Relaxed surfaces of GaKZn8Al10S24 (P1)

Miller indices refer to the conventional cell with roughly a = 9.9 Å, b = 9.9 Å, c = 9.8 Å, alpha = 87.4°, beta = 85.0°, gamma = 85.2°. A slab's termination, or an adsorbate's site, needn't be the most stable one. Unless it was free, the lattice is the bulk crystal's, which may come from another functional.

A (01-1) slab (20 Al, 2 Ga, 2 K, 48 S and 16 Zn atoms), relaxed in r2SCAN with the first 32 atoms held:
88
Lattice="9.8875 0 0 -1.6372 14.1276 0 0 0 28.6331" pbc="T T F"
S 3.506 2.722 11.903
Al 2.024 4.432 11.923
S 7.641 9.813 11.944
Al 6.182 11.546 11.921
S -0.053 3.959 12.518
S 4.089 11.061 12.53
S 6.411 5.001 12.986
Al 4.968 6.666 12.999
S 0.668 12.093 13.015
Al -0.824 13.738 13.015
S 2.794 5.972 13.484
S 6.919 13.066 13.495
Ga 0.252 7.505 13.767
K 5.021 0.093 14.074
S 1.496 1.093 14.583
Zn -0.035 2.921 14.585
S 5.613 8.155 14.559
Zn 4.149 9.97 14.569
S 7.683 2.164 15.061
Zn 6.312 4.04 15.088
S 1.92 9.256 15.058
Zn 0.468 11.108 15.1
S 4.18 3.256 15.587
Al 2.797 4.988 15.596
S 8.263 10.322 15.593
Al 6.917 12.083 15.587
S 4.782 11.651 16.038
S 0.674 4.575 16.052
Al 5.578 7.305 16.648
Al 1.412 0.222 16.659
S 7.041 5.591 16.695
S 1.264 12.649 16.703
S 6.326 0.855 7.642
S 0.599 7.923 7.666
S 2.783 2.106 8.25
Zn 5.083 2.568 8.247
S 6.926 9.159 8.275
Zn -0.673 9.618 8.254
S 9.093 3.229 8.704
S 3.352 10.294 8.697
Zn 1.376 3.794 8.785
Zn 5.528 10.86 8.782
S 5.615 4.574 9.206
S -0.138 11.628 9.21
Al 7.771 4.816 9.384
Al 2.019 11.878 9.36
Al 6.468 0.252 9.722
Al 0.698 7.286 9.737
S 2.167 5.551 9.933
S 6.294 12.629 9.916
Al 2.772 1.27 10.34
Al 6.929 8.345 10.38
S 8.458 6.615 10.499
S 2.685 13.682 10.47
S 0.736 0.513 10.91
S 4.875 7.603 10.91
Zn 9.154 2.339 11.02
Zn 3.441 9.442 11.008
S 6.984 1.628 11.416
Zn 5.637 3.543 11.416
S 1.257 8.733 11.397
Zn -0.133 10.644 11.425
S 3.425 6.634 17.089
S 7.527 13.686 17.118
Al 7.751 1.423 17.169
Al 1.947 8.404 17.161
S 5.675 0.66 17.586
S -0.145 7.728 17.566
Zn 8.27 9.579 17.832
Zn 4.149 2.54 17.859
S 2.024 1.653 18.241
Zn 0.768 3.581 18.241
Zn 4.831 10.626 18.172
S 6.126 8.737 18.258
S 8.452 2.827 18.731
S 2.641 9.857 18.706
Al 6.904 4.536 18.787
Al 1.171 11.65 18.811
Al -0.293 6.308 19.301
Al 3.889 13.398 19.314
S 4.946 3.874 19.47
S -0.841 10.977 19.45
S 1.423 5.148 19.799
S 5.529 12.085 19.824
Ga 7.913 13.198 20.059
S 7.66 6.079 20.233
S 1.977 13.115 20.264
K 4.205 6.727 20.363

A (01-1) slab (20 Al, 2 Ga, 2 K, 48 S and 16 Zn atoms), relaxed in r2SCAN with the first 34 atoms held:
88
Lattice="9.8875 0 0 -1.6372 14.1276 0 0 0 28.6612" pbc="T T F"
Al 2.769 1.267 11.924
Al 6.931 8.379 11.928
S 2.601 13.617 11.92
S 8.352 6.553 11.952
S 0.721 0.538 12.523
S 4.866 7.632 12.519
Zn 9.1 2.381 12.557
Zn 3.401 9.489 12.558
Zn 5.67 3.533 12.929
Zn -0.113 10.634 12.944
S 6.952 1.597 13.067
S 1.222 8.687 13.053
S 3.506 2.722 13.476
Al 2.024 4.432 13.495
S 7.641 9.813 13.516
Al 6.182 11.546 13.494
S -0.053 3.959 14.09
S 4.089 11.061 14.102
S 6.411 5.001 14.559
Al 4.968 6.666 14.571
S 0.668 12.093 14.587
Al -0.824 13.738 14.587
S 2.794 5.972 15.056
S 6.919 13.066 15.067
Ga 0.252 7.505 15.339
K 5.021 0.093 15.647
S 5.613 8.155 16.131
Zn 4.149 9.97 16.141
S 1.496 1.093 16.155
Zn -0.035 2.921 16.157
S 7.683 2.164 16.634
S 1.92 9.256 16.63
Zn 6.312 4.04 16.66
Zn 0.468 11.108 16.672
S 1.726 5.025 7.789
S 5.861 12.089 7.769
S 7.796 5.843 8.217
S 2.064 12.909 8.179
Al 0.03 6.206 8.301
Al 4.184 13.31 8.27
S 6.492 1.054 9.343
K 4.034 7.026 9.273
S 0.726 8.077 9.384
S 2.694 2.028 9.812
Zn 4.867 2.611 9.813
Zn 1.361 3.937 9.803
S 6.827 9.124 9.805
Zn -0.875 9.651 9.781
Zn 5.478 11.024 9.753
Ga 8.157 13.736 9.876
Al 2.017 12.07 10.234
Al 7.755 4.972 10.283
S 9.12 3.213 10.372
S 3.364 10.287 10.363
S -0.149 11.563 10.744
S 5.596 4.517 10.755
Al 6.371 0.205 11.471
S 2.078 5.501 11.484
Al 0.606 7.19 11.525
S 6.186 12.583 11.454
S 4.183 3.26 17.134
S 8.264 10.316 17.132
Al 2.828 4.973 17.216
Al 6.953 12.065 17.205
S 0.655 4.619 17.579
S 4.771 11.683 17.564
S 7.076 5.597 18.242
S 1.287 12.654 18.232
Al 1.398 0.21 18.287
Al 5.56 7.272 18.263
Al 7.578 1.266 18.705
S 3.412 6.601 18.709
Al 1.83 8.302 18.723
S 7.513 13.661 18.731
S 5.603 0.519 19.128
S -0.144 7.591 19.137
Zn 0.51 3.223 19.33
Zn 4.661 10.289 19.324
Zn 4.297 2.37 19.408
Zn 8.432 9.435 19.402
S 2.034 1.655 19.849
S 6.173 8.723 19.84
Al 6.653 4.206 19.938
Al 0.902 11.259 19.945
S 8.361 2.781 20.279
S 2.62 9.846 20.258
S 4.829 3.988 20.962
S -0.923 11.057 20.961

A (010) slab (20 Al, 2 Ga, 2 K, 48 S and 16 Zn atoms), relaxed in r2SCAN with the first 50 atoms held:
88
Lattice="9.7828 0 0 -0.8373 9.8519 0 0 0 34.9962" pbc="T T F"
S 0.571 2.725 12.014
Zn 2.622 9.369 12.312
S 4.148 1.753 12.496
Al 6.114 8.214 12.698
S 7.6 0.544 12.808
S 0.445 9.203 13.076
Al -0.13 7.069 13.174
S 4.058 7.955 13.585
S 7.488 6.837 13.85
Zn 0.43 3.457 14.206
S 1.206 5.695 14.377
K 4.721 4.474 14.645
Al 7.599 1.173 15.045
S 8.04 3.353 15.022
Zn 1.287 0.088 15.274
S 2.02 2.306 15.453
Al 3.975 8.633 15.742
S 5.445 0.988 15.865
Zn 7.414 7.629 16.073
S 8.14 9.791 16.266
Al 1.11 6.427 16.504
S 1.874 8.547 16.581
S 5.28 7.246 16.886
Zn 8.171 3.999 17.246
S 8.833 6.292 17.391
Al 1.859 2.86 17.605
S 2.504 5.071 17.744
S 5.973 3.872 17.953
Al 5.381 1.722 18.053
S -0.194 2.65 18.516
S 3.242 1.509 18.763
Zn 5.12 8.017 19.082
S 6.761 0.375 19.242
Ga 9.051 7.984 19.537
S 2.985 7.877 19.933
Al 2.554 5.71 19.973
Zn 5.97 4.563 20.155
S 6.702 6.811 20.358
Al -0.264 3.292 20.672
S 0.385 5.529 20.806
Zn 3.178 2.235 20.997
S 3.904 4.437 21.184
Al 6.627 1.076 21.38
S 7.397 3.214 21.475
S 1.042 1.954 21.839
Zn 3.093 8.598 22.137
S 4.619 0.981 22.321
Al 6.586 7.442 22.523
S 7.234 9.625 22.633
S 0.916 8.431 22.901
S 1.98 5.931 7.917
S 5.66 4.733 8.039
Al 1.389 3.929 8.378
Al 4.893 2.88 8.67
S 9.125 3.335 8.707
S 2.771 2.231 8.865
S 6.254 1.226 9.405
Zn 4.575 8.963 9.814
Al 2.022 6.477 10.072
S 2.392 8.704 10.071
Zn 5.492 5.426 10.211
S 6.25 7.65 10.513
Ga 0.039 0.364 10.844
Al 9.005 4.094 10.786
S -0.103 6.289 10.992
Zn 2.732 3.045 11.214
S 3.432 5.236 11.322
Al 6.18 1.913 11.592
S 6.904 4.034 11.654
Al 0.331 6.319 23.024
S 4.515 7.177 23.338
S 7.961 6.022 23.635
Zn 0.903 2.593 23.999
S 1.659 4.91 24.164
Al 8.002 0.295 24.999
S 8.595 2.461 25.122
K 5.214 3.139 25.14
Zn 0.9 9.182 25.149
S 2.301 1.543 25.526
Al 4.511 7.792 25.58
S 5.972 0.064 25.816
Zn 7.47 6.93 25.776
S 8.602 8.832 26.136
Al 1.647 5.716 26.25
S 2.368 7.787 26.437
Zn 0.62 2.667 26.626
S 5.594 6.146 26.602
S 0.886 4.522 27.839

A (10-1) slab (20 Al, 2 Ga, 2 K, 48 S and 16 Zn atoms), relaxed in r2SCAN with the first 29 atoms held:
88
Lattice="9.8664 0 0 1.2777 14.4297 0 0 0 28.8952" pbc="T T F"
K 4.712 0.003 12.361
S 8.112 1.034 12.854
S 3.853 8.246 12.881
Zn 0.385 0.371 13.414
S 1.873 2.21 13.428
Zn 5.985 7.557 13.48
S 7.462 9.426 13.46
S 5.333 3.156 13.806
S 1.039 10.396 13.808
Zn 7.504 2.619 14.424
S 8.941 4.456 14.431
S 4.63 11.689 14.436
Zn 3.183 9.794 14.464
S 2.497 5.538 14.844
S 8.031 12.77 14.83
Al 1.169 3.781 14.908
Al 6.721 10.979 14.931
Zn 4.616 4.747 15.339
Zn 10.149 11.939 15.341
S 6.024 6.579 15.608
S 1.723 13.799 15.564
S 9.441 7.72 15.937
S 3.867 0.501 15.955
Al 8.116 5.897 15.958
Al 3.825 13.096 16.001
Zn 1.739 6.985 16.481
Zn 7.294 14.145 16.54
S 7.501 1.541 16.559
S 3.224 8.77 16.575
S 4.093 4.532 7.729
S 9.729 11.677 7.714
S 7.621 5.613 8.107
S 3.383 12.845 8.115
Al 6.016 4.235 8.613
Al 1.788 11.469 8.604
S 1.267 6.725 8.84
S 6.92 13.949 8.825
Zn 9.586 5.159 9.129
Zn 5.371 12.446 9.124
S 8.972 0.566 9.238
Al 8.896 13.126 9.194
Al 3.299 5.937 9.265
S 4.644 7.809 9.262
Zn 6.818 7.126 9.841
Zn 2.58 14.407 9.809
S 8.384 8.779 9.902
S 2.903 1.529 10.002
S 6.233 2.803 10.328
S 1.978 10.045 10.352
Al 8.36 2.007 10.843
S 9.767 3.772 10.897
Al 4.1 9.239 10.909
S 5.502 11.015 10.902
Al 2.026 3.026 11.275
Ga 10.293 7.628 11.263
Al 7.603 10.251 11.329
S 8.925 12.138 11.34
S 3.33 4.937 11.37
Al 5.469 4.329 11.915
S 6.855 6.051 11.93
Al 1.19 11.565 11.942
S 2.569 13.286 11.92
S 1.133 2.779 17.08
S 6.692 9.997 17.075
Al 3.266 2.012 17.508
S 4.671 3.763 17.547
Al 8.824 9.237 17.459
S 10.21 10.998 17.557
Ga 9.448 0.387 17.908
Al 6.754 3.006 18.128
S 8.096 4.903 18.054
Al 2.435 10.216 18.085
S 3.781 12.121 18.073
S 1.838 5.994 18.61
Al 10.223 4.332 18.692
K 4.963 7.205 18.682
Al 5.921 11.554 18.663
S 7.417 13.209 18.65
S 3.146 0.845 19.47
S 8.701 8.116 19.477
Zn 5.466 0.655 19.7
Zn 1.131 7.856 19.655
S 2.569 9.422 20.138
S 6.815 2.29 20.19
Zn 1.88 2.306 20.398
Zn 7.632 9.729 20.412
S 5.837 10.772 20.748
S 10.135 3.598 20.781

A (100) slab (20 Al, 2 Ga, 2 K, 48 S and 16 Zn atoms), relaxed in r2SCAN with the first 49 atoms held:
88
Lattice="9.7828 0 0 0.4712 9.8552 0 0 0 34.8449" pbc="T T F"
S 5.445 5.98 11.998
S 6.761 9.395 12.344
S 7.6 2.967 12.679
Zn 1.287 5.462 12.941
S 8.978 6.462 13.012
Zn 3.459 2.554 13.742
S 1.282 3.328 13.848
Al 4.813 6.031 14.207
S 2.711 6.873 14.227
Ga 9.417 0.009 14.557
S 3.351 0.413 14.633
Zn 5.958 9.408 14.56
Al 6.952 3.029 14.864
S 4.896 3.933 15.052
Zn 8.251 6.44 15.182
S 6.117 7.28 15.5
S 7.069 0.92 15.662
Al 0.707 3.593 15.968
S 8.325 4.285 16.146
Al 1.947 6.963 16.347
S 9.67 7.858 16.412
Al 2.92 0.622 16.79
S 0.751 1.467 16.906
S 2.043 4.9 17.243
S 3.342 8.305 17.602
Zn 6.336 0.894 17.92
S 4.271 1.93 17.965
K 5.558 5.263 18.44
Zn 9.009 7.893 18.709
S 6.81 8.607 18.78
Al 0.102 1.509 19.146
S 7.763 2.315 19.161
Zn 1.267 4.905 19.488
S 8.877 5.726 19.528
Al 2.696 8.34 19.817
S 0.643 9.264 19.954
Zn 3.544 1.915 20.174
S 1.408 2.776 20.389
S 2.858 6.238 20.537
Al 6.219 8.875 20.916
S 4.08 9.6 21.073
Al 6.993 2.388 21.3
S 4.985 3.333 21.32
Al 8.436 5.92 21.699
S 6.282 6.752 21.82
S 7.127 0.311 22.166
S 8.438 3.739 22.501
Zn 2.124 6.233 22.762
S 9.815 7.233 22.834
S 3.961 1.529 7.671
S 0.806 6.718 8.017
Zn 5.486 0.182 8.369
K 4.876 4.391 8.863
S 6.369 7.885 8.873
Zn 8.597 7.266 9.154
S 7.072 1.657 9.446
S 0.928 2.321 9.381
Zn 0.548 4.688 9.456
Zn 3.022 1.284 9.718
S 8.052 5.027 9.746
Al 9.124 0.966 9.865
Al 1.756 7.528 9.911
S 3.424 8.906 10.63
S 9.755 8.789 10.658
S 2.189 5.524 10.846
Al 5.498 8.077 10.973
Al 6.121 1.633 11.516
S 4.111 2.517 11.472
Al 7.601 5.147 11.896
Zn 4.49 3.384 23.566
S 2.202 4.118 23.926
S 3.538 7.645 24.018
Al 5.669 6.785 24.071
S 4.23 1.204 24.236
Zn 6.369 0.323 24.408
Al 7.851 3.803 24.726
Al 2.281 1.957 24.827
S 5.778 4.703 24.943
Ga 0.143 0.83 25.007
Zn 9.009 7.24 25.032
S 6.887 8.098 25.37
S 7.849 1.703 25.565
Al 2.418 7.462 25.929
S 9.141 5.118 26.017
Al 1.527 4.427 26.167
S 0.629 8.7 26.277
S 1.698 2.359 26.935
S 2.76 5.871 27.311
